Relaxed point defects in RuMgO4 (I41md)

Each is one defect in a periodic cell, named by the atoms that it adds and removes. Nearby atoms may have rearranged, and its site needn't be the most stable one. Unless it was free, the lattice is the bulk crystal's, which may come from another functional.

One O vacancy (Mg16O63Ru16, net moment 34 μB), relaxed in r2SCAN:
95
Lattice="6.5101 -6.5101 6.044 6.5101 6.5101 6.044 -6.5101 6.5101 6.044" pbc="T T T"
O 0 1.279 1.539
Ru 3.244 -3.224 3.028
O -1.294 3.208 3.061
O 1.294 3.208 3.061
O 1.939 0.086 3.247
O 3.203 -1.905 4.549
Ru 3.254 0.04 4.512
O 3.278 1.979 4.538
O -3.249 4.58 4.537
O 3.249 4.58 4.537
Mg 0 3.365 4.609
O 4.528 0.007 6.036
Mg 3.247 -3.229 6.137
Ru 6.51 -0.019 6.051
O 1.825 0.176 6.051
Mg -3.239 3.28 6.134
Mg 3.239 3.28 6.134
Ru 6.51 6.501 6.056
O -1.248 3.144 6.203
O 1.248 3.144 6.203
O 5.234 -3.263 6.268
O 5.233 3.229 6.257
Ru 6.51 3.213 7.549
O 0 5.172 7.51
O 6.51 5.17 7.517
Ru 6.51 -3.284 7.556
O 6.51 -1.318 7.567
Mg 3.266 0.043 7.65
O 6.51 1.288 7.562
Ru 0 3.223 7.551
Mg -3.276 6.539 7.636
Mg 3.276 6.539 7.636
O 0 7.746 7.609
O 0 1.27 7.675
O 3.253 -1.951 7.771
O 3.27 2.017 7.78
O -3.261 4.554 7.766
O 3.261 4.554 7.766
Ru 3.262 -3.229 9.071
Ru 9.758 -3.229 9.071
Mg 6.51 0.024 9.14
O -1.308 3.281 9.069
O 1.308 3.281 9.069
Ru 3.266 3.286 9.072
O 5.219 3.276 9.08
O 7.801 3.276 9.08
Mg 6.51 6.348 9.065
O -1.293 9.748 9.077
O 1.293 9.748 9.077
Mg 0 6.42 9.171
Mg 0 0.05 9.267
O 1.986 0.019 9.276
O 4.528 0.034 9.281
O 8.492 0.034 9.281
O -1.993 6.511 9.27
O 1.993 6.511 9.27
O 4.571 6.596 9.291
Ru 3.255 0.029 10.579
Ru 9.765 0.029 10.579
O 3.26 1.982 10.589
O 9.76 1.982 10.589
O 3.308 4.605 10.593
Ru 3.256 6.55 10.556
O 3.232 8.489 10.582
O 6.51 -1.235 10.731
Mg 0 3.251 10.665
Mg 6.51 3.301 10.684
Mg 0 9.752 10.678
O 0 1.293 10.831
O 6.51 1.296 10.812
O 0 5.215 10.801
O 6.51 5.345 10.824
O 0 7.753 10.785
O 1.953 0.012 12.092
O 4.566 0.011 12.096
Ru 6.51 -0.018 12.062
O 8.454 0.011 12.096
O 11.068 0.012 12.092
O 1.982 6.517 12.08
O 4.685 6.686 12.095
Mg 3.263 3.282 12.181
O 1.276 3.248 12.312
O 5.254 3.254 12.34
O 7.766 3.254 12.34
O 1.277 9.739 12.301
Ru 6.51 6.338 12.355
Ru 6.51 3.081 13.648
O 6.51 5.194 13.72
Mg 3.244 6.553 13.694
O 3.263 2.011 13.813
O 9.757 2.011 13.813
O 3.257 4.559 13.815
O 3.241 8.527 13.824
O 4.524 6.529 15.32
O 6.51 5.231 16.842
